Relaxed surfaces of NbTaSn2Mn4 (P4/mmm)

Miller indices refer to the conventional cell with roughly a = 4.5 Å, c = 6.4 Å. A slab's termination, or an adsorbate's site, needn't be the most stable one. Unless it was free, the lattice is the bulk crystal's, which may come from another functional.

A (100) slab (12 Mn, 3 Nb, 6 Sn and 3 Ta atoms, net moment 34.6 μB), relaxed in r2SCAN with the first 8 atoms held:
24
Lattice="4.5277 0 0 0 6.4037 0 0 0 26.2192" pbc="T T F"
Sn 2.264 0 11.978
Mn 0 1.612 11.978
Ta 2.264 3.202 11.978
Mn 0 4.791 11.978
Nb 0 0 14.242
Mn 2.264 1.612 14.242
Sn 0 3.202 14.242
Mn 2.264 4.791 14.242
Sn 2.264 0 7.365
Mn 0 1.718 7.378
Mn 0 4.685 7.378
Ta 2.264 3.202 7.58
Nb 0 0 9.69
Mn 2.264 1.612 9.697
Mn 2.264 4.791 9.697
Sn 0 3.202 9.757
Sn 2.264 0 16.445
Mn 0 1.614 16.538
Ta 2.264 3.202 16.532
Mn 0 4.79 16.538
Nb 0 0 18.685
Mn 2.264 1.499 18.791
Mn 2.264 4.904 18.791
Sn 0 3.202 18.883

A (001) slab (8 Mn, 2 Nb, 4 Sn and 2 Ta atoms, net moment 22.8 μB), relaxed in r2SCAN with the first 8 atoms held:
16
Lattice="4.5277 0 0 0 4.5277 0 0 0 26.0949" pbc="T T F"
Sn 0 0 10.652
Ta 2.264 2.264 10.652
Mn 2.264 0 12.241
Mn 0 2.264 12.241
Nb 0 0 13.854
Sn 2.264 2.264 13.854
Mn 2.264 0 15.466
Mn 0 2.264 15.466
Sn 2.264 2.264 7.4
Nb 0 0 7.547
Mn 2.264 0 9.032
Mn 0 2.264 9.032
Sn 0 0 17.077
Ta 2.264 2.264 17.067
Mn 2.264 0 18.682
Mn 0 2.264 18.682

A (112) slab (20 Mn, 5 Nb, 10 Sn and 5 Ta atoms, net moment 58.2 μB), relaxed in r2SCAN:
40
Lattice="6.4031 0 0 0 9.0558 0 0 0 23.9721" pbc="T T F"
Mn 1.48 2.252 7.411
Mn 4.924 2.252 7.411
Sn 3.202 4.53 7.367
Mn 1.491 6.801 7.443
Mn 4.912 6.801 7.443
Sn 3.202 9.051 7.359
Nb 0 4.536 7.549
Ta 0 9.046 7.591
Nb 3.202 2.264 9.689
Mn 1.595 4.536 9.706
Mn 4.809 4.536 9.706
Ta 3.202 6.789 9.691
Mn 1.596 9.045 9.695
Mn 4.807 9.045 9.695
Sn 0 2.263 9.805
Sn 0 6.791 9.805
Nb 0 0.001 11.986
Sn 3.202 0.001 11.986
Mn 1.669 2.275 11.995
Mn 4.735 2.275 11.995
Ta 0 4.529 11.986
Sn 3.202 4.529 11.986
Mn 1.669 6.783 11.977
Mn 4.735 6.783 11.977
Sn 0 2.266 14.167
Sn 0 6.795 14.167
Mn 1.596 0.013 14.277
Mn 4.807 0.013 14.277
Ta 3.202 2.268 14.281
Mn 1.595 4.522 14.266
Mn 4.809 4.522 14.266
Nb 3.202 6.794 14.283
Ta 0 0.011 16.382
Nb 0 4.522 16.423
Mn 1.491 2.256 16.529
Mn 4.912 2.256 16.529
Sn 3.202 0.007 16.613
Sn 3.202 4.527 16.605
Mn 1.48 6.806 16.561
Mn 4.924 6.806 16.561

A (110) slab (16 Mn, 4 Nb, 8 Sn and 4 Ta atoms, net moment 45.7 μB), relaxed in r2SCAN with the first 16 atoms held:
32
Lattice="6.4037 0 0 0 6.4031 0 0 0 26.1054" pbc="T T F"
Sn 0 0 10.652
Ta 3.202 0 10.652
Nb 0 3.202 10.652
Sn 3.202 3.202 10.652
Mn 1.612 1.601 12.252
Mn 4.791 1.601 12.252
Mn 1.612 4.802 12.252
Mn 4.791 4.802 12.252
Nb 0 0 13.853
Sn 3.202 0 13.853
Sn 0 3.202 13.853
Ta 3.202 3.202 13.853
Mn 1.612 1.601 15.454
Mn 4.791 1.601 15.454
Mn 1.612 4.802 15.454
Mn 4.791 4.802 15.454
Sn 3.202 0 7.378
Sn 0 3.202 7.396
Nb 0 0 7.542
Ta 3.202 3.202 7.599
Mn 1.616 1.6 9.015
Mn 4.788 1.6 9.015
Mn 1.616 4.803 9.015
Mn 4.788 4.803 9.015
Sn 0 0 17.066
Ta 3.202 0 17.07
Nb 0 3.202 17.07
Sn 3.202 3.202 17.087
Mn 1.606 1.589 18.697
Mn 4.798 1.589 18.697
Mn 1.606 4.814 18.697
Mn 4.798 4.814 18.697

A (113) slab (48 Mn, 12 Nb, 24 Sn and 12 Ta atoms, net moment 140 μB), relaxed in r2SCAN:
96
Lattice="6.4031 0 0 0 23.0874 0 0 0 25.5561" pbc="T T F"
Sn 3.202 23.027 7.501
Nb 0 23.033 7.656
Mn 1.483 2.134 7.915
Mn 4.92 2.134 7.915
Mn 1.655 13.697 7.952
Mn 4.748 13.697 7.952
Sn 3.202 4.407 8.22
Sn 0 15.972 8.252
Ta 0 4.396 8.451
Ta 3.202 15.885 8.501
Mn 1.496 6.641 8.703
Mn 4.907 6.641 8.703
Mn 1.743 18.19 8.677
Mn 4.66 18.19 8.677
Sn 3.202 8.926 9.124
Sn 0 20.393 9.091
Nb 3.202 20.481 9.187
Nb 0 8.873 9.279
Mn 1.479 11.134 9.633
Mn 4.924 11.134 9.633
Mn 1.579 22.648 9.741
Mn 4.824 22.648 9.741
Ta 3.202 1.776 10.147
Sn 3.202 13.249 10.217
Ta 0 13.338 10.154
Sn 0 1.758 10.252
Mn 1.592 3.991 10.504
Mn 4.811 3.991 10.504
Mn 1.62 15.534 10.56
Mn 4.783 15.534 10.56
Nb 3.202 6.232 10.941
Nb 0 17.76 10.922
Sn 3.202 17.764 11.029
Sn 0 6.19 11.054
Mn 1.561 8.449 11.394
Mn 4.842 8.449 11.394
Mn 1.61 20.005 11.356
Mn 4.793 20.005 11.356
Ta 3.202 10.655 11.877
Ta 0 22.188 11.936
Sn 0 10.626 11.974
Sn 3.202 22.176 11.968
Mn 1.666 1.307 12.377
Mn 4.737 1.307 12.377
Mn 1.538 12.85 12.367
Mn 4.865 12.85 12.367
Nb 0 3.56 12.777
Sn 3.202 3.56 12.754
Sn 0 15.089 12.802
Nb 3.202 15.088 12.779
Mn 1.663 5.798 13.189
Mn 4.74 5.798 13.189
Mn 1.535 17.342 13.179
Mn 4.868 17.342 13.179
Sn 3.202 8.022 13.582
Ta 3.202 19.547 13.62
Sn 0 19.56 13.588
Ta 0 7.993 13.679
Mn 1.64 10.2 14.162
Mn 4.763 10.2 14.162
Mn 1.591 21.731 14.2
Mn 4.812 21.731 14.2
Sn 0 0.884 14.527
Sn 3.202 12.458 14.502
Nb 3.202 0.888 14.634
Nb 0 12.416 14.615
Mn 1.582 3.114 14.996
Mn 4.821 3.114 14.996
Mn 1.61 14.658 15.052
Mn 4.794 14.658 15.052
Sn 0 5.399 15.339
Sn 3.202 16.891 15.304
Ta 3.202 5.311 15.402
Ta 0 16.872 15.409
Mn 1.622 19.088 15.815
Mn 4.781 19.088 15.815
Mn 1.722 7.514 15.923
Mn 4.681 7.514 15.923
Nb 3.202 9.776 16.277
Sn 0 9.722 16.432
Nb 0 21.255 16.369
Sn 3.202 21.342 16.465
Mn 1.458 0.459 16.879
Mn 4.945 0.459 16.879
Mn 1.705 12.007 16.853
Mn 4.698 12.007 16.853
Ta 0 2.763 17.055
Ta 3.202 14.252 17.105
Sn 3.202 2.676 17.304
Sn 0 14.242 17.336
Mn 1.547 4.951 17.605
Mn 4.856 4.951 17.605
Mn 1.718 16.514 17.641
Mn 4.685 16.514 17.641
Nb 3.202 18.703 17.901
Sn 0 18.709 18.056
